Relaxed surfaces of Ba4Te2I3 (P-3m1)

Miller indices refer to the conventional cell with roughly a = 5.0 Å, c = 19.8 Å. A slab's termination, or an adsorbate's site, needn't be the most stable one. Unless it was free, the lattice is the bulk crystal's, which may come from another functional.

A (0001) slab (4 Ba, 3 I and 2 Te atoms), relaxed in RPBE:
9
Lattice="4.9413 0 0 -2.4707 4.2793 0 0 0 31.5097" pbc="T T F"
I 2.471 1.426 7.435
Ba 0 0 9.407
Te 0 2.853 11.536
Ba 2.471 1.426 13.495
I 0 0 15.755
Ba 0 2.853 18.015
Te 2.471 1.426 19.974
Ba 0 0 22.102
I 0 2.853 24.074

A (0001) slab with H added as an adsorbate (12 Ba, 1 H, 9 I and 6 Te atoms), relaxed in RPBE with the first 21 atoms held:
28
Lattice="0 8.5587 0 -7.412 4.2793 0 0 0 31.5097" pbc="T T F"
I -2.471 1.426 6.185
I -4.941 5.706 6.185
I 0 5.706 6.185
Ba 0 0 8.157
Ba -2.471 4.279 8.157
Ba -4.941 8.559 8.157
Te -4.941 2.853 10.286
Te 0 2.853 10.286
Te -2.471 7.132 10.286
Ba -2.471 1.426 12.245
Ba -4.941 5.706 12.245
Ba 0 5.706 12.245
I 0 0 14.505
I -2.471 4.279 14.505
I -4.941 8.559 14.505
Ba -4.941 2.853 16.765
Ba 0 2.853 16.765
Ba -2.471 7.132 16.765
Te -2.471 1.426 18.724
Te -4.941 5.706 18.724
Te 0 5.706 18.724
Ba -7.123 4.446 21.246
Ba -2.76 4.446 21.246
Ba -4.941 8.225 21.246
H -4.941 5.706 21.711
I -0.271 3.009 23.116
I -2.2 7.289 23.116
I -4.941 11.099 23.116

A (0001) slab with OH added as an adsorbate (12 Ba, 1 H, 9 I, 1 O and 6 Te atoms), relaxed in RPBE with the first 21 atoms held:
29
Lattice="0 8.5587 0 -7.412 4.2793 0 0 0 31.5097" pbc="T T F"
I -2.471 1.426 6.185
I -4.941 5.706 6.185
I 0 5.706 6.185
Ba 0 0 8.157
Ba -2.471 4.279 8.157
Ba -4.941 8.559 8.157
Te -4.941 2.853 10.286
Te 0 2.853 10.286
Te -2.471 7.132 10.286
Ba -2.471 1.426 12.245
Ba -4.941 5.706 12.245
Ba 0 5.706 12.245
I 0 0 14.505
I -2.471 4.279 14.505
I -4.941 8.559 14.505
Ba -4.941 2.853 16.765
Ba 0 2.853 16.765
Ba -2.471 7.132 16.765
Te -2.471 1.426 18.724
Te -4.941 5.706 18.724
Te 0 5.706 18.724
Ba -2.471 3.956 21.276
Ba -4.663 8.718 21.276
Ba -0.279 8.718 21.276
O -2.471 9.984 21.958
H -2.471 9.984 22.932
I -2.471 6.729 23.193
I -7.064 7.332 23.193
I -5.29 11.611 23.193

A (0001) slab (12 Ba, 9 I and 6 Te atoms), relaxed in RPBE with the first 21 atoms held:
27
Lattice="0 8.5587 0 -7.412 4.2793 0 0 0 31.5097" pbc="T T F"
I -2.471 1.426 6.185
I -4.941 5.706 6.185
I 0 5.706 6.185
Ba 0 0 8.157
Ba -2.471 4.279 8.157
Ba -4.941 8.559 8.157
Te -4.941 2.853 10.286
Te 0 2.853 10.286
Te -2.471 7.132 10.286
Ba -2.471 1.426 12.245
Ba -4.941 5.706 12.245
Ba 0 5.706 12.245
I 0 0 14.505
I -2.471 4.279 14.505
I -4.941 8.559 14.505
Ba -4.941 2.853 16.765
Ba 0 2.853 16.765
Ba -2.471 7.132 16.765
Te -2.471 1.426 18.724
Te -4.941 5.706 18.724
Te 0 5.706 18.724
Ba -2.471 4.279 20.855
Ba -4.942 8.557 20.855
Ba -7.411 12.836 20.855
I -7.411 7.132 22.826
I -2.471 7.13 22.826
I -4.943 11.411 22.826

A (0001) slab with N added as an adsorbate (12 Ba, 9 I, 1 N and 6 Te atoms), relaxed in RPBE with the first 21 atoms held:
28
Lattice="0 8.5587 0 -7.412 4.2793 0 0 0 31.5097" pbc="T T F"
I -2.471 1.426 6.185
I -4.941 5.706 6.185
I 0 5.706 6.185
Ba 0 0 8.157
Ba -2.471 4.279 8.157
Ba -4.941 8.559 8.157
Te -4.941 2.853 10.286
Te 0 2.853 10.286
Te -2.471 7.132 10.286
Ba -2.471 1.426 12.245
Ba -4.941 5.706 12.245
Ba 0 5.706 12.245
I 0 0 14.505
I -2.471 4.279 14.505
I -4.941 8.559 14.505
Ba -4.941 2.853 16.765
Ba 0 2.853 16.765
Ba -2.471 7.132 16.765
Te -2.471 1.426 18.724
Te -4.941 5.706 18.724
Te 0 5.706 18.724
Ba -7.141 4.123 21.171
Ba -2.742 4.123 21.171
Ba -4.941 8.872 21.171
N -4.941 2.853 21.577
I 0 2.853 22.938
I -2.471 7.132 22.938
I -4.941 2.853 23.704

A (0001) slab with CO added as an adsorbate (12 Ba, 1 C, 9 I, 1 O and 6 Te atoms), relaxed in RPBE with the first 21 atoms held:
29
Lattice="0 8.5587 0 -7.412 4.2793 0 0 0 31.5097" pbc="T T F"
I -2.471 1.426 6.185
I -4.941 5.706 6.185
I 0 5.706 6.185
Ba 0 0 8.157
Ba -2.471 4.279 8.157
Ba -4.941 8.559 8.157
Te -4.941 2.853 10.286
Te 0 2.853 10.286
Te -2.471 7.132 10.286
Ba -2.471 1.426 12.245
Ba -4.941 5.706 12.245
Ba 0 5.706 12.245
I 0 0 14.505
I -2.471 4.279 14.505
I -4.941 8.559 14.505
Ba -4.941 2.853 16.765
Ba 0 2.853 16.765
Ba -2.471 7.132 16.765
Te -2.471 1.426 18.724
Te -4.941 5.706 18.724
Te 0 5.706 18.724
Ba 0 -0.001 20.856
Ba -2.472 4.28 20.853
Ba -4.941 8.56 20.852
I -4.94 2.853 22.827
I -0.001 2.855 22.827
I -2.472 7.132 22.827
C -6.328 5.389 27.019
O -6.097 6.445 27.378

A (0001) slab (4 Ba, 3 I and 2 Te atoms), relaxed in r2SCAN+rVV10:
9
Lattice="4.9807 0 0 -2.4903 4.3134 0 0 0 31.4769" pbc="T T F"
I 2.49 1.438 7.9
Ba 0 0 9.759
Te 0 2.876 11.784
Ba 2.49 1.438 13.671
I 0 0 15.738
Ba 0 2.876 17.806
Te 2.49 1.438 19.693
Ba 0 0 21.718
I 0 2.876 23.577
